Relaxed structures: In0.4375Ga0.5625As/InAs0.8125P0.1875 on InP(001)

Each layer is strained to the substrate's lattice, and an alloy is one quasirandom cell.

A superlattice of the two layers (As44Ga14In34P4), relaxed in r2SCAN:
96
Lattice="8.3226 0 0 0 8.3226 0 0 0 36.0656" pbc="T T T"
Ga 4.176 4.227 0.73
In 8.299 4.181 0.76
Ga 4.177 8.257 0.771
In 8.301 8.302 0.768
As 6.123 4.169 2.234
As 2.189 4.255 2.162
As 2.172 8.228 2.201
As 6.144 8.318 2.273
In 2.135 2.098 3.649
Ga 6.173 2.101 3.622
Ga 2.132 6.223 3.615
Ga 6.191 6.225 3.618
As 8.32 6.158 4.914
As 8.204 2.177 5.014
As 4.165 6.241 5.047
As 4.272 2.079 5.165
Ga 8.276 4.202 6.422
In 8.285 8.295 6.449
Ga 4.191 4.197 6.453
Ga 4.201 8.284 6.461
As 2.081 4.163 7.742
As 2.19 0.005 7.837
As 6.224 4.269 7.864
As 6.133 8.222 7.958
In 2.152 2.111 9.375
In 6.185 2.108 9.382
In 2.141 6.218 9.367
Ga 6.186 6.222 9.373
As 8.219 6.239 10.721
As 0.009 2.083 10.843
As 4.272 6.218 10.939
As 4.169 2.097 11.062
In 8.287 4.202 12.343
In 8.287 8.28 12.335
Ga 4.206 4.195 12.392
Ga 4.206 8.283 12.36
As 2.175 8.208 13.749
As 2.17 4.272 13.764
As 6.162 4.161 13.889
As 6.156 8.321 13.874
In 2.107 2.076 15.202
Ga 2.125 6.244 15.218
Ga 6.209 6.244 15.242
Ga 6.203 2.077 15.252
As 0.01 6.245 16.544
As 8.23 2.077 16.644
As 4.16 6.243 16.63
As 4.244 2.078 16.709
In 4.178 4.183 18.241
In 8.307 4.195 18.19
In 4.178 8.299 18.244
In 8.306 8.288 18.195
As 2.069 4.174 19.774
As 6.255 4.194 19.809
As 2.069 8.308 19.776
As 6.255 8.289 19.813
In 2.068 2.08 21.334
In 6.255 2.08 21.34
In 2.11 6.241 21.382
In 6.213 6.241 21.425
As 0.002 2.08 22.931
As 4.16 2.08 22.896
As 0.011 6.241 22.946
P 4.15 6.241 22.914
In 4.158 4.197 24.435
In 4.158 8.285 24.436
In 0.003 0.002 24.514
In 0.003 4.157 24.514
As 6.217 4.165 26.047
As 6.217 8.317 26.048
As 2.105 4.164 26.051
As 2.105 8.318 26.053
In 2.122 2.081 27.623
In 6.201 2.081 27.623
In 2.116 6.24 27.631
In 6.206 6.24 27.63
P 4.16 2.081 29.135
P 4.161 6.24 29.139
As 0.002 2.082 29.17
As 0 6.239 29.171
In 4.158 0.002 30.606
In 4.158 4.158 30.611
In 0.004 4.165 30.759
In 0.004 8.318 30.751
As 6.186 0.001 32.244
As 2.139 4.171 32.267
As 6.185 4.16 32.253
As 2.137 8.313 32.258
In 2.147 2.076 33.824
In 6.175 2.076 33.823
In 6.139 6.246 33.819
In 2.189 6.246 33.86
As 0 2.077 35.297
As 8.307 6.245 35.253
As 4.161 2.072 35.512
P 4.186 6.251 35.474
